Relaxed structures from a DFT study of one Cr atom on free-standing pristine monolayer GaS

They can include metastable forms and reference structures, such as a clean host or a free molecule. Learned potentials proposed many of the starting structures, and made any amorphous part.

A slab (CrGa32S32, net moment 4 μB), relaxed in r2SCAN+rVV10:
65
Lattice="14.3082 0 0 -7.1541 12.3913 0 0 0 19" pbc="T T F"
S 1.801 1.025 6.31
S 5.368 1.028 6.327
S 8.938 1.029 6.328
S 12.505 1.025 6.31
S -0.002 4.147 6.311
S 3.579 4.133 6.307
S 7.153 4.13 6.329
S 10.726 4.133 6.307
S -1.788 7.234 6.329
S 1.785 7.234 6.329
S 5.363 7.23 6.33
S 8.943 7.23 6.33
S -3.573 10.326 6.328
S -0.002 10.326 6.335
S 3.57 10.325 6.328
S 7.153 10.322 6.307
Ga -0.002 2.066 7.323
Ga 3.583 2.073 7.392
Ga 7.153 2.065 7.403
Ga 10.723 2.073 7.392
Ga -1.8 5.166 7.393
Ga 1.796 5.166 7.393
Ga 5.36 5.161 7.398
Ga 8.945 5.161 7.397
Ga -3.578 8.262 7.404
Ga -0.001 8.261 7.406
Ga 3.575 8.262 7.404
Ga 7.153 8.266 7.398
Ga -5.37 11.35 7.392
Ga 5.367 11.349 7.392
Ga -1.79 11.359 7.405
Ga 1.787 11.359 7.405
Ga -0.002 2.065 9.749
Ga 3.586 2.065 9.831
Ga 7.153 2.066 9.842
Ga 10.72 2.066 9.832
Ga -1.795 5.172 9.833
Ga 1.791 5.172 9.833
Ga 5.362 5.163 9.837
Ga 8.943 5.162 9.837
Ga -3.579 8.261 9.843
Ga -0.002 8.257 9.843
Ga 3.576 8.261 9.843
Ga 7.153 8.264 9.837
Ga -5.362 11.351 9.831
Ga -1.794 11.361 9.842
Ga 1.791 11.361 9.842
Ga 5.359 11.351 9.831
S 1.759 1.049 10.919
S 5.363 1.035 10.917
S 8.943 1.036 10.917
S 12.546 1.049 10.92
S -0.002 4.098 10.92
S 3.574 4.129 10.913
S 7.152 4.131 10.911
S 10.731 4.13 10.913
S -1.791 7.226 10.918
S 1.788 7.226 10.918
S 5.365 7.228 10.911
S 8.94 7.228 10.911
S -3.582 10.327 10.917
S -0.002 10.327 10.913
S 3.578 10.327 10.917
S 7.152 10.329 10.913
Cr 0 2.062 12.693

A slab (CrGa32S32, net moment 4 μB), relaxed in r2SCAN+rVV10:
65
Lattice="14.3082 0 0 -7.1541 12.3913 0 0 0 19" pbc="T T F"
S 5.398 1.042 6.298
S 8.964 1.042 6.3
S 1.819 1.051 6.323
S 12.543 1.051 6.322
S 0.026 4.146 6.317
S 7.18 4.147 6.308
S 3.6 4.155 6.298
S 10.76 4.154 6.299
S -1.761 7.245 6.315
S 1.813 7.246 6.315
S 5.383 7.244 6.3
S 8.977 7.243 6.299
S -3.551 10.342 6.317
S 0.026 10.34 6.315
S 3.604 10.343 6.317
S 7.181 10.339 6.322
Ga 0.027 2.081 7.385
Ga 3.621 2.092 7.382
Ga 7.18 2.078 7.379
Ga 10.742 2.091 7.383
Ga -1.766 5.179 7.385
Ga 1.818 5.179 7.385
Ga 5.388 5.181 7.379
Ga 8.971 5.18 7.378
Ga -3.553 8.274 7.385
Ga 0.026 8.277 7.39
Ga 3.604 8.274 7.385
Ga 7.18 8.259 7.382
Ga -5.339 11.375 7.385
Ga -1.761 11.378 7.385
Ga 1.813 11.378 7.385
Ga 5.393 11.375 7.385
Ga 0.025 2.089 9.826
Ga 3.613 2.087 9.825
Ga 7.179 2.08 9.817
Ga 10.747 2.087 9.826
Ga -1.769 5.178 9.824
Ga 1.82 5.178 9.824
Ga 5.39 5.179 9.817
Ga 8.969 5.18 9.816
Ga -3.555 8.272 9.824
Ga 0.026 8.277 9.828
Ga 3.607 8.273 9.824
Ga 7.18 8.266 9.825
Ga -5.333 11.371 9.826
Ga -1.761 11.38 9.824
Ga 1.812 11.38 9.824
Ga 5.385 11.371 9.826
S 1.786 1.032 10.944
S 12.574 1.032 10.945
S 5.395 1.051 10.9
S 8.965 1.051 10.899
S 0.026 4.148 10.901
S 3.606 4.148 10.9
S 7.18 4.146 10.888
S 10.753 4.149 10.899
S -1.765 7.243 10.899
S 1.817 7.243 10.899
S 5.392 7.24 10.899
S 8.968 7.24 10.899
S -3.55 10.341 10.901
S 0.026 10.345 10.899
S 3.602 10.342 10.901
S 7.18 10.375 10.945
Cr 0.029 0.017 12.702

A slab (CrGa32S32), relaxed in r2SCAN+rVV10:
65
Lattice="14.3082 0 0 -7.1541 12.3913 0 0 0 19" pbc="T T F"
S 5.362 1.032 6.714
S 8.942 1.033 6.713
S 1.783 1.052 6.689
S 12.523 1.052 6.69
S 7.152 4.126 6.713
S -0.001 4.17 6.715
S 3.58 4.15 6.719
S 10.725 4.15 6.718
S -1.801 7.242 6.726
S 1.799 7.242 6.726
S -3.575 10.312 6.706
S -0.002 10.33 6.725
S 3.571 10.312 6.706
S 7.152 10.295 6.723
S 5.417 7.26 6.867
S 8.888 7.26 6.867
Ga -0.001 2.095 7.748
Ga -5.367 11.362 7.744
Ga 5.364 11.362 7.744
Ga 3.572 2.073 7.764
Ga 7.152 2.065 7.79
Ga 10.733 2.074 7.763
Ga 5.378 5.145 7.823
Ga 8.927 5.144 7.822
Ga -1.799 5.185 7.8
Ga 1.796 5.185 7.8
Ga -3.572 8.271 7.837
Ga -0.002 8.263 7.798
Ga 3.57 8.271 7.838
Ga -1.799 11.356 7.79
Ga 1.796 11.356 7.79
Ga 7.153 8.345 8.027
Ga 7.152 2.047 10.233
Ga 3.617 2.081 10.205
Ga 10.687 2.08 10.203
Ga -0.001 2.175 10.179
Ga 5.366 5.114 10.248
Ga 8.94 5.112 10.247
Ga -1.808 5.196 10.242
Ga 1.805 5.197 10.242
Ga -0.001 8.264 10.238
Ga -5.513 11.334 10.177
Ga -1.83 11.34 10.225
Ga 1.825 11.34 10.225
Ga 5.509 11.335 10.177
Ga -3.591 8.265 10.27
Ga 3.589 8.267 10.27
Ga 7.154 8.319 10.541
S 5.355 1.016 11.302
S 8.948 1.016 11.302
S 1.766 1.113 11.29
S 12.539 1.113 11.287
S 3.562 4.107 11.319
S 7.153 4.089 11.334
S 10.744 4.105 11.319
S -0.001 4.188 11.308
S 5.305 7.128 11.339
S 9.002 7.126 11.338
S -1.787 7.25 11.33
S 1.785 7.251 11.33
S -0.002 10.336 11.287
S -3.659 10.36 11.28
S 3.655 10.362 11.28
Cr 7.153 11.933 12.015
S 7.155 9.737 12.311

A slab (CrGa32S32, net moment 2 μB), relaxed in r2SCAN+rVV10:
65
Lattice="14.3082 0 0 -7.1541 12.3913 0 0 0 19" pbc="T T F"
S 12.509 1.146 6.914
S 7.246 10.262 6.914
S 0.033 4.217 7.023
S -3.486 10.313 7.023
S 1.773 1.025 7.149
S 5.391 1.039 7.084
S 7.161 4.135 7.113
S 3.594 4.151 7.084
S 10.743 4.152 7.126
S 8.966 7.23 7.126
S -1.746 7.254 7.102
S 8.96 1.025 7.177
S 5.367 7.249 7.176
S 1.854 7.296 7.165
S 0.09 10.35 7.165
S 3.733 10.417 7.283
Ga -0.069 2.126 8.079
Ga 3.594 2.076 8.135
Ga -5.348 11.27 8.078
Ga 7.158 2.075 8.197
Ga 10.794 2.065 8.167
Ga -1.753 5.185 8.156
Ga 1.809 5.187 8.153
Ga 5.375 5.163 8.197
Ga 8.949 5.168 8.189
Ga -3.541 8.282 8.156
Ga 0.03 8.279 8.204
Ga 7.185 8.317 8.166
Ga -1.759 11.366 8.153
Ga 5.674 11.537 8.204
Ga 3.63 8.335 8.27
Ga 1.879 11.369 8.27
Cr 6.782 12.177 10.417
Ga -0.119 2.314 10.533
Ga -5.21 11.133 10.533
Ga 3.557 2.055 10.554
Ga 7.131 2.071 10.636
Ga 10.764 2.061 10.622
Ga 5.358 5.142 10.636
Ga -1.796 5.188 10.604
Ga 1.79 5.152 10.593
Ga 8.929 5.156 10.614
Ga -3.56 8.243 10.604
Ga -0.016 8.253 10.64
Ga 7.166 8.293 10.622
Ga -1.799 11.367 10.593
Ga 3.527 8.196 10.712
Ga 1.706 11.349 10.712
Ga 4.875 11.079 11.03
S 1.684 0.973 11.472
S 5.322 1.03 11.684
S 8.937 1.051 11.712
S 3.552 4.095 11.684
S 7.148 4.128 11.717
S 10.725 4.147 11.668
S 0.007 4.214 11.743
S -1.799 7.223 11.71
S 1.743 7.166 11.73
S 5.378 7.217 11.711
S 8.953 7.216 11.668
S -3.502 10.292 11.743
S -0.078 10.32 11.73
S 12.52 1.207 11.847
S 7.305 10.241 11.845
S 3.215 10.118 12.086

A slab (CrGa32S32), relaxed in r2SCAN+rVV10:
65
Lattice="14.3082 0 0 -7.1541 12.3913 0 0 0 19" pbc="T T F"
S 1.806 1.027 6.722
S 8.914 1.049 6.724
S 12.532 1.019 6.692
S -0.003 4.13 6.717
S 3.571 4.133 6.717
S 10.72 4.141 6.711
S -1.787 7.227 6.73
S 1.787 7.23 6.717
S 5.378 7.216 6.722
S 8.948 7.212 6.73
S -3.561 10.329 6.73
S -0.015 10.33 6.711
S 3.594 10.321 6.693
S 7.186 10.307 6.719
S 5.417 1.063 6.869
S 7.153 4.07 6.869
Ga 10.732 2.062 7.748
Ga 1.791 11.359 7.748
Ga 0.003 2.059 7.767
Ga 3.566 2.088 7.825
Ga -1.798 5.157 7.795
Ga 1.786 5.164 7.794
Ga 5.34 5.161 7.825
Ga 8.952 5.164 7.841
Ga 7.167 8.243 7.804
Ga -3.577 8.26 7.802
Ga 0 8.271 7.794
Ga 3.584 8.261 7.767
Ga -1.785 11.349 7.841
Ga 5.389 11.345 7.751
Ga -5.344 11.356 7.803
Ga 7.225 2.024 8.028
Ga 10.635 1.948 10.181
Ga 0.034 2.095 10.208
Ga -1.827 5.139 10.229
Ga 1.771 5.173 10.237
Ga 3.568 8.216 10.208
Ga 7.173 8.229 10.245
Ga -3.576 8.26 10.242
Ga 0.002 8.305 10.229
Ga 5.459 11.304 10.183
Ga -5.329 11.358 10.245
Ga 1.841 11.5 10.181
Ga 3.532 2.092 10.251
Ga 8.939 5.149 10.273
Ga 5.319 5.188 10.251
Ga -1.778 11.368 10.273
Ga 7.203 2.037 10.541
S 1.76 1.033 11.323
S 5.247 1.033 11.341
S 12.578 0.975 11.293
S 10.719 4.042 11.282
S -0.02 4.132 11.306
S 3.539 4.152 11.338
S 7.094 4.233 11.341
S -1.781 7.224 11.291
S 1.777 7.244 11.306
S 8.962 7.22 11.334
S 5.351 7.253 11.323
S -3.56 10.313 11.334
S 3.656 10.304 11.293
S 7.202 10.298 11.311
S 0.07 10.38 11.282
Cr 10.337 0.227 12.02
S 8.434 1.327 12.308

A slab (CrGa32S32, net moment 2 μB), relaxed in r2SCAN+rVV10:
65
Lattice="14.3082 0 0 -7.1541 12.3913 0 0 0 19" pbc="T T F"
S -3.538 10.282 6.778
S 7.104 10.279 6.799
S 8.946 1.026 6.932
S 7.15 4.091 6.876
S 10.731 4.086 6.897
S -1.778 7.195 6.859
S 1.779 7.205 6.894
S 5.332 7.192 6.86
S 8.937 7.186 6.863
S -0.007 10.319 6.893
S 3.561 10.32 6.906
S 1.786 0.99 6.955
S 5.324 1.039 6.981
S 12.564 1.029 7.02
S 0.005 4.082 6.981
S 3.547 4.066 6.994
Ga -3.572 8.246 7.905
Ga 7.134 8.232 7.893
Ga -5.363 11.225 7.868
Ga 10.734 2.048 8.021
Ga 7.147 2.055 8.005
Ga 5.374 5.135 7.952
Ga 8.936 5.124 7.952
Ga -1.809 5.151 7.969
Ga 1.776 5.166 8.024
Ga -0.011 8.245 7.958
Ga 3.563 8.242 7.961
Ga -1.815 11.326 7.959
Ga 1.77 11.347 7.984
Ga 5.376 11.308 7.971
Ga 0.063 2.035 8.107
Ga 3.524 2.009 8.115
Ga 7.165 8.185 10.333
Ga -3.586 8.277 10.342
Ga -5.423 11.332 10.291
Ga 7.138 2.061 10.443
Ga 8.938 5.123 10.394
Ga -1.839 5.215 10.394
Ga 5.394 5.181 10.372
Ga -0.023 8.269 10.4
Ga 3.565 8.259 10.403
Ga -1.842 11.345 10.398
Ga 5.323 11.285 10.406
Ga 1.74 11.359 10.418
Ga 10.718 2.066 10.463
Ga 1.776 5.213 10.456
Ga 3.524 2.091 10.589
Ga 0.125 2.161 10.561
S 5.374 7.224 11.444
S 8.952 7.207 11.425
S -3.636 10.307 11.433
S 5.363 1.002 11.518
S 8.931 1.022 11.519
S 12.571 0.985 11.502
S 7.149 4.133 11.493
S 10.724 4.133 11.508
S 3.632 4.243 11.48
S -0.079 4.272 11.513
S -1.83 7.267 11.464
S 1.774 7.277 11.504
S -0.051 10.329 11.477
S 3.515 10.323 11.486
S 6.954 10.13 11.594
S 1.827 1.747 12.12
Cr -6.571 12.244 12.222

A slab (CrGa32S32, net moment 2 μB), relaxed in r2SCAN+rVV10:
65
Lattice="14.3082 0 0 -7.1541 12.3913 0 0 0 19" pbc="T T F"
S 1.824 1.163 7.037
S -3.472 10.337 7.036
S 5.371 1.067 7.242
S 8.945 1.059 7.205
S 12.52 1.063 7.202
S -0.018 4.137 7.239
S 3.565 4.158 7.197
S 7.152 4.166 7.205
S 10.718 4.154 7.194
S 1.757 7.241 7.203
S 5.308 7.212 7.195
S -1.818 7.255 7.238
S 8.942 7.26 7.202
S -0.009 10.349 7.197
S 3.508 10.331 7.195
S 7.01 10.274 7.153
Ga -5.157 11.509 8.09
Ga 7.1 8.188 8.247
Ga 5.249 11.395 8.247
Ga 0.044 2.039 8.271
Ga 3.556 2.103 8.273
Ga 7.17 2.106 8.283
Ga 10.731 2.097 8.28
Ga -1.813 5.18 8.287
Ga 1.776 5.18 8.282
Ga 5.346 5.164 8.284
Ga 8.944 5.194 8.28
Ga -0.018 8.288 8.282
Ga 3.54 8.27 8.28
Ga -3.604 8.358 8.27
Ga -1.793 11.368 8.272
Ga 1.753 11.387 8.284
Cr 7.478 10.544 9.501
Ga 0.044 2.039 10.73
Ga 3.556 2.103 10.727
Ga 7.17 2.106 10.716
Ga 10.731 2.097 10.72
Ga -1.813 5.18 10.714
Ga 1.776 5.181 10.718
Ga 5.345 5.164 10.715
Ga 8.944 5.194 10.72
Ga -0.018 8.288 10.717
Ga 3.539 8.27 10.719
Ga -3.605 8.359 10.729
Ga -1.794 11.369 10.726
Ga 1.752 11.387 10.715
Ga 7.099 8.187 10.754
Ga 5.248 11.395 10.754
Ga -5.159 11.511 10.912
S 5.371 1.067 11.757
S 8.945 1.059 11.794
S 12.52 1.062 11.798
S -0.019 4.138 11.762
S 3.565 4.157 11.802
S 7.151 4.166 11.794
S 10.717 4.154 11.806
S 1.756 7.241 11.797
S 5.307 7.211 11.804
S -1.819 7.255 11.761
S 8.942 7.26 11.797
S -0.01 10.349 11.802
S 3.506 10.331 11.805
S 7.007 10.272 11.848
S 1.824 1.165 11.964
S -3.473 10.338 11.963

A slab (CrGa32S32, net moment 2 μB), relaxed in r2SCAN+rVV10:
65
Lattice="14.3082 0 0 -7.1541 12.3913 0 0 0 19" pbc="T T F"
S 12.473 1.169 7.035
S 3.464 10.342 7.038
S 1.776 1.066 7.202
S 5.351 1.063 7.206
S 8.925 1.07 7.242
S 0.007 4.142 7.238
S 3.578 4.157 7.195
S 7.144 4.169 7.206
S 10.731 4.162 7.198
S -1.768 7.245 7.203
S 8.989 7.215 7.196
S 1.807 7.26 7.24
S 5.354 7.263 7.204
S -3.52 10.334 7.195
S 7.284 10.277 7.154
S -0.002 10.353 7.198
Ga 5.149 11.516 8.089
Ga 7.196 8.19 8.247
Ga -5.261 11.399 8.247
Ga -0.055 2.043 8.269
Ga 3.565 2.101 8.281
Ga 7.126 2.109 8.284
Ga 10.74 2.106 8.272
Ga -1.788 5.184 8.282
Ga 1.801 5.184 8.287
Ga 5.353 5.197 8.281
Ga 8.95 5.168 8.284
Ga -3.552 8.274 8.281
Ga 0.006 8.292 8.283
Ga 3.593 8.363 8.272
Ga -1.765 11.391 8.284
Ga 1.783 11.372 8.273
Cr 6.822 10.546 9.503
Ga -0.056 2.041 10.728
Ga 3.565 2.1 10.721
Ga 7.126 2.109 10.717
Ga 10.739 2.105 10.726
Ga -1.788 5.183 10.718
Ga 1.8 5.183 10.714
Ga 5.352 5.197 10.721
Ga 8.951 5.167 10.716
Ga -3.551 8.273 10.72
Ga 0.006 8.291 10.718
Ga 3.592 8.361 10.731
Ga -1.765 11.39 10.716
Ga 1.781 11.371 10.728
Ga 7.197 8.19 10.755
Ga -5.26 11.398 10.755
Ga 5.145 11.508 10.911
S 1.776 1.066 11.798
S 5.351 1.062 11.794
S 8.925 1.07 11.758
S 0.006 4.139 11.762
S 3.578 4.157 11.807
S 7.145 4.169 11.795
S 10.731 4.16 11.802
S -1.768 7.243 11.798
S 8.989 7.214 11.806
S 1.806 7.258 11.763
S 5.355 7.263 11.799
S -3.518 10.333 11.805
S 7.289 10.275 11.849
S -0.003 10.352 11.802
S 12.471 1.164 11.96
S 3.459 10.34 11.965

A slab (CrGa32S32, net moment 2 μB), relaxed in r2SCAN+rVV10:
65
Lattice="14.3082 0 0 -7.1541 12.3913 0 0 0 19" pbc="T T F"
S 0.066 4.239 7.02
S 1.905 1.014 7.055
S 12.404 0.933 7.151
S 5.38 1.017 7.201
S 8.901 0.997 7.193
S 3.612 4.124 7.242
S 7.185 4.117 7.204
S 10.76 4.12 7.196
S -1.781 7.203 7.233
S 1.807 7.219 7.195
S 5.392 7.224 7.207
S 8.958 7.213 7.193
S -3.584 10.32 7.243
S -0.005 10.302 7.202
S 3.547 10.268 7.195
S 7.184 10.318 7.206
Ga 0.218 2.205 8.088
Ga 10.644 2.061 8.242
Ga 5.339 11.241 8.247
Ga 3.597 2.037 8.279
Ga 7.146 2.054 8.282
Ga -1.717 5.103 8.26
Ga 1.798 5.165 8.268
Ga 5.411 5.163 8.283
Ga 8.973 5.155 8.277
Ga -3.575 8.242 8.286
Ga 0.016 8.24 8.279
Ga 3.586 8.222 8.286
Ga 7.184 8.251 8.282
Ga -1.779 11.347 8.284
Ga 1.78 11.329 8.279
Ga -5.37 11.42 8.281
Cr 12.869 1.207 9.496
Ga 3.606 2.033 10.733
Ga 7.15 2.053 10.714
Ga 10.642 2.062 10.75
Ga -1.714 5.09 10.719
Ga 1.797 5.155 10.722
Ga 5.412 5.162 10.716
Ga 8.972 5.155 10.716
Ga -3.569 8.234 10.713
Ga 0.018 8.235 10.714
Ga 3.587 8.22 10.717
Ga 7.185 8.251 10.722
Ga -1.775 11.343 10.72
Ga 1.782 11.327 10.719
Ga -5.359 11.411 10.74
Ga 5.343 11.246 10.754
Ga 0.254 2.145 10.907
S 12.406 0.946 11.845
S 5.391 1.014 11.804
S 8.904 0.996 11.803
S 3.612 4.125 11.758
S 7.187 4.116 11.792
S 10.762 4.12 11.792
S -1.774 7.186 11.756
S 1.805 7.21 11.799
S 5.393 7.222 11.796
S 8.96 7.21 11.805
S -3.572 10.306 11.766
S 0 10.295 11.796
S 3.55 10.269 11.805
S 7.182 10.317 11.803
S 0.064 4.201 11.945
S 1.937 0.995 11.98

A slab (CrGa32S32, net moment 2 μB), relaxed in r2SCAN+rVV10:
65
Lattice="14.3082 0 0 -7.1541 12.3913 0 0 0 19" pbc="T T F"
S 3.528 10.222 7.03
S 7.243 10.228 7.044
S 1.814 1.014 7.204
S 5.391 1.029 7.196
S 8.971 1.014 7.203
S 12.545 1.181 7.155
S 3.598 4.111 7.208
S 7.185 4.111 7.207
S 0.038 4.185 7.197
S 10.746 4.185 7.196
S -1.764 7.246 7.204
S 1.811 7.219 7.198
S 5.392 7.202 7.244
S 8.969 7.222 7.201
S -3.566 10.335 7.241
S 0.035 10.335 7.238
Ga 5.379 11.1 8.088
Ga 0.09 2.145 8.249
Ga 10.693 2.145 8.249
Ga 3.604 2.046 8.284
Ga 7.18 2.045 8.281
Ga 5.392 5.125 8.286
Ga -1.762 5.187 8.282
Ga 1.83 5.176 8.286
Ga 8.953 5.175 8.285
Ga -3.557 8.26 8.285
Ga 0.031 8.259 8.282
Ga 3.586 8.256 8.272
Ga 7.194 8.256 8.277
Ga -5.413 11.331 8.274
Ga 1.885 11.329 8.269
Ga -1.764 11.368 8.288
Cr 12.546 0.639 9.502
Ga 3.604 2.045 10.723
Ga 7.18 2.045 10.721
Ga 5.392 5.124 10.719
Ga -1.761 5.188 10.721
Ga 1.831 5.177 10.718
Ga 8.954 5.175 10.716
Ga -3.556 8.259 10.72
Ga 0.032 8.259 10.718
Ga 3.588 8.257 10.727
Ga 7.196 8.255 10.731
Ga -5.409 11.33 10.734
Ga 1.889 11.329 10.727
Ga -1.761 11.368 10.715
Ga 0.088 2.145 10.757
Ga 10.693 2.147 10.754
Ga 5.4 11.101 10.914
S 1.813 1.014 11.801
S 5.393 1.028 11.807
S 8.971 1.013 11.796
S 12.542 1.184 11.849
S 3.598 4.111 11.797
S 7.186 4.11 11.796
S 0.039 4.186 11.807
S 10.746 4.186 11.807
S -1.761 7.247 11.798
S 1.813 7.222 11.802
S 5.391 7.202 11.76
S 8.972 7.219 11.804
S -3.561 10.335 11.764
S 0.041 10.335 11.76
S 3.538 10.228 11.96
S 7.252 10.223 11.97

A slab (CrGa32S32, net moment 2 μB), relaxed in r2SCAN+rVV10:
65
Lattice="14.3082 0 0 -7.1541 12.3913 0 0 0 19" pbc="T T F"
Cr 6.729 11.949 6.776
S 7.756 9.927 6.882
S 12.45 1.294 7.41
S 1.721 1.002 7.5
S 5.373 1.029 7.493
S 3.575 4.138 7.483
S 7.16 4.126 7.509
S 0.03 4.176 7.516
S 9.014 7.117 7.523
S -1.737 7.209 7.498
S 5.342 7.238 7.484
S 1.818 7.262 7.525
S -3.412 10.315 7.489
S 0.058 10.334 7.538
S 8.922 1.028 7.577
S 10.724 4.118 7.558
S 3.595 10.379 7.571
Ga 7.204 8.287 8.414
Ga -5.343 11.194 8.442
Ga 3.585 2.068 8.538
Ga -3.525 8.239 8.546
Ga -0.042 2.129 8.597
Ga 7.123 2.081 8.608
Ga 8.944 5.122 8.63
Ga -1.783 5.166 8.599
Ga 1.815 5.196 8.584
Ga 5.371 5.17 8.559
Ga 0.021 8.268 8.601
Ga 3.593 8.306 8.604
Ga -1.716 11.367 8.607
Ga 10.66 2.087 8.671
Ga 1.81 11.351 8.66
Ga 5.376 11.415 8.715
Ga 7.134 8.327 10.889
Ga -5.422 11.31 10.896
Ga -0.048 2.073 11.032
Ga 3.563 2.063 10.981
Ga 7.126 2.082 11.049
Ga -1.797 5.177 11.041
Ga 1.789 5.176 11.017
Ga 5.361 5.165 10.998
Ga 8.916 5.161 11.049
Ga -3.566 8.261 10.978
Ga -0.007 8.27 11.044
Ga 3.564 8.292 11.043
Ga -1.787 11.374 11.032
Ga 10.718 2.089 11.11
Ga 1.775 11.354 11.097
Ga 5.252 11.415 11.138
S 1.765 0.988 11.982
S 5.394 7.252 12.022
S 8.904 7.278 12.008
S -3.619 10.337 12.021
S 7.121 10.34 12.05
S 5.328 1.046 12.105
S 8.911 1.05 12.139
S 0.004 4.139 12.096
S 3.571 4.122 12.07
S 7.124 4.145 12.126
S 10.718 4.17 12.142
S -1.801 7.24 12.109
S 1.788 7.229 12.108
S -0.032 10.326 12.142
S 12.505 1.091 12.206
S 3.521 10.306 12.224
